Relaxed structures: amorphous Ti92Pb8 oxide

A learned potential made each cell by melting and quenching, and DFT then relaxed it at 0 K.

A cell of the glass, with its volume free (O67Pb3Ti32), relaxed in r2SCAN+rVV10:
102
Lattice="10.6902 0 0 0 10.6902 0 0 0 10.6902" pbc="T T T"
O 10.455 1.918 0.207
Ti 10.298 8.108 0.157
O 3.466 6.823 0.266
O 1.478 9.028 0.335
Ti 6.492 2.238 0.371
Ti 3.314 8.822 0.605
Ti 7.041 7.987 0.673
O 2.312 2.504 0.895
O 7.947 1.145 1.007
Ti 0.58 3.503 1.043
O 9.517 4.53 1
O 8.304 9.422 1.024
O 3.633 10.541 1.026
O 4.891 2.005 1.132
O 4.115 4.503 1.284
O 5.39 8.539 1.325
O 6.973 3.672 1.585
O 1.546 4.985 1.594
O 10.415 8.115 1.976
Ti 3.183 1.223 2.068
Ti 2.923 6.062 2.092
O 7.36 7.179 2.274
O 2.692 8.041 2.286
Ti 8.137 0.018 2.537
O 1.556 0.239 2.454
Ti 1.133 9.066 2.547
O 10.551 2.993 2.722
Ti 8.548 4.131 2.733
Ti 5.51 4.483 2.659
O 4.739 6.223 2.869
O 9.79 0.191 3.147
Ti 5.693 7.849 3.1
O 9.474 5.61 3.301
O 6.904 9.494 3.332
Ti 0.507 1.444 3.539
O 4.216 0.751 3.616
O 7.025 1.174 3.594
O 7.064 5.01 3.604
O 2.32 2.294 3.675
O 2.145 6.206 3.864
O 4.714 3.59 3.971
O 4.577 8.901 4.113
O 8.584 3.106 4.273
Ti 8.142 6.566 4.289
O 1.205 8.914 4.346
Ti 5.744 10.555 4.374
Pb 0.537 4.728 4.683
O 9.086 8.126 4.681
Ti 3.875 2.171 4.849
O 6.406 7.241 4.834
Ti 2.215 7.655 5.223
O 0.296 1.495 5.288
Ti 7.359 2.188 5.255
O 5.562 1.529 5.543
O 3.871 6.405 5.745
O 8.792 5.629 5.766
Ti 5.037 8.161 5.943
O 8.317 0.874 6.007
O 5.971 9.764 6.016
O 0.779 7.128 6.227
Ti 9.964 8.279 6.218
O 3.276 8.724 6.313
O 2.918 1.662 6.358
Ti 9.947 1.079 6.734
O 7.135 3.428 6.774
O 10.522 9.943 6.82
O 4.424 3.626 7.016
O 9.773 2.995 7.109
O 1.821 4.394 7.094
Ti 3.507 5.293 7.07
Ti 8.769 4.528 7.212
O 8.679 7.931 7.458
O 5.682 7.837 7.695
Ti 2.559 2.586 7.862
Ti 5.975 4.13 8.085
O 10.127 5.513 8.127
O 0.924 1.675 8.231
O 7.382 5.547 8.184
Pb 5.124 0.035 8.257
O 4.889 5.593 8.296
O 2.656 6.598 8.32
Ti 7.286 7.463 8.502
O 9.117 0.927 8.674
Pb 1.359 10.024 8.692
Ti 1.239 5.465 8.778
O 3.565 1.782 9.145
Ti 10.058 2.414 9.253
O 8.607 3.7 9.341
O 2.803 4.203 9.342
Ti 4.344 7.081 9.38
O 3.955 8.889 9.505
O 7.199 9.153 9.508
O 6.682 0.986 9.65
O 5.644 3.436 9.76
O 0.411 4.076 9.849
O 9.972 9.528 9.765
Ti 9.399 5.276 10.027
O 0.453 6.601 10.112
O 6.096 6.913 10.096
Ti 8.244 10.574 10.076
O 8.647 7.016 10.343
Ti 3.742 3.27 10.574

A cell of the glass, with its volume free (O65Pb3Ti31), relaxed in r2SCAN+rVV10:
99
Lattice="10.4518 0 0 0 10.4518 0 0 0 10.4518" pbc="T T T"
O 8.903 0.388 0.03
O 8.349 8.338 0.195
O 7.529 2.832 0.333
O 4.493 4.64 0.316
Ti 2.446 0.707 0.568
O 2.677 2.613 0.681
O 4.249 7.328 0.722
O 7.493 5.571 0.817
O 1.773 5.221 1
Ti 4.676 9.118 0.952
Ti 9.026 3.837 1.139
O 0.117 2.971 1.242
Ti 9.952 9.485 1.166
O 6.515 10.352 1.167
O 0.917 0.217 1.352
Ti 3.944 5.74 1.716
O 0.31 7.87 1.679
Ti 6.873 1.671 1.927
Ti 1.681 3.645 1.962
O 3.571 10.375 1.986
O 5.465 2.652 2.299
O 8.879 9.938 2.515
O 9.166 4.972 2.551
Ti 7.349 5.89 2.638
O 5.419 8.601 2.574
O 8.342 2.406 2.774
O 3.321 4.312 2.847
O 5.458 5.833 2.778
O 7.889 7.537 2.85
O 2.827 6.901 3.027
Ti 7.144 9.205 2.988
O 2.44 2 3.231
Ti 1.122 7.501 3.227
O 6.854 0.651 3.621
O 0.749 3.934 3.747
Ti 4.334 3.051 3.778
Ti 3.103 0.071 3.856
O 1.499 9.175 3.97
O 0.055 1.134 4.285
O 4.52 1.238 4.282
Ti 8.629 1.368 4.434
Ti 9.565 4.894 4.419
O 7.745 5.276 4.394
O 0.035 6.575 4.399
Pb 4.532 7.229 4.587
Ti 1.319 2.447 4.676
O 6.735 8.969 4.835
O 4.141 9.452 4.849
O 5.59 3.519 5.082
O 9.195 9.816 5.166
Ti 5.754 0.225 5.336
O 9.109 3.002 5.315
O 3.098 3.266 5.419
O 2.142 0.681 5.522
Ti 0.527 9.916 5.48
O 7.481 0.876 5.945
O 9.474 5.22 6.35
O 0.96 2.832 6.528
Pb 7.039 5.814 6.539
O 8.622 7.64 6.489
Ti 7.877 9.313 6.481
Ti 4.668 3.268 6.637
O 1.545 5.894 6.552
O 0.892 8.509 6.72
O 4.955 1.264 6.809
Ti 10.377 6.908 6.857
O 4.08 4.943 6.992
O 0.266 0.449 7.143
O 5.991 9.485 7.063
Ti 9.562 3.469 7.19
Ti 2.155 4.352 7.153
Ti 2.039 1.152 7.452
O 7.765 3.897 7.648
O 3.073 10.04 7.808
O 3.098 2.628 7.907
O 8.475 9.763 8.233
Ti 4.944 0.097 8.303
O 0.464 4.256 8.314
O 9.118 2.135 8.514
O 5.464 3.325 8.6
O 10.091 6.732 8.66
O 7.234 6.546 8.794
Ti 9.976 0.478 8.919
O 6.62 0.936 8.941
Ti 1.868 8.833 8.892
Ti 7.226 2.653 8.968
Pb 4.641 6.374 9.039
O 2.667 4.665 9.067
O 1.35 1.081 9.246
O 2.136 7.11 9.175
Ti 1.044 5.526 9.632
O 0.268 9.237 9.601
O 5.569 9.153 9.644
Ti 3.858 3.148 9.694
O 4.165 1.225 9.775
Ti 7.422 9.774 9.873
Ti 8.477 6.565 9.976
O 2.929 9.42 10.299
O 9.756 5.083 10.393
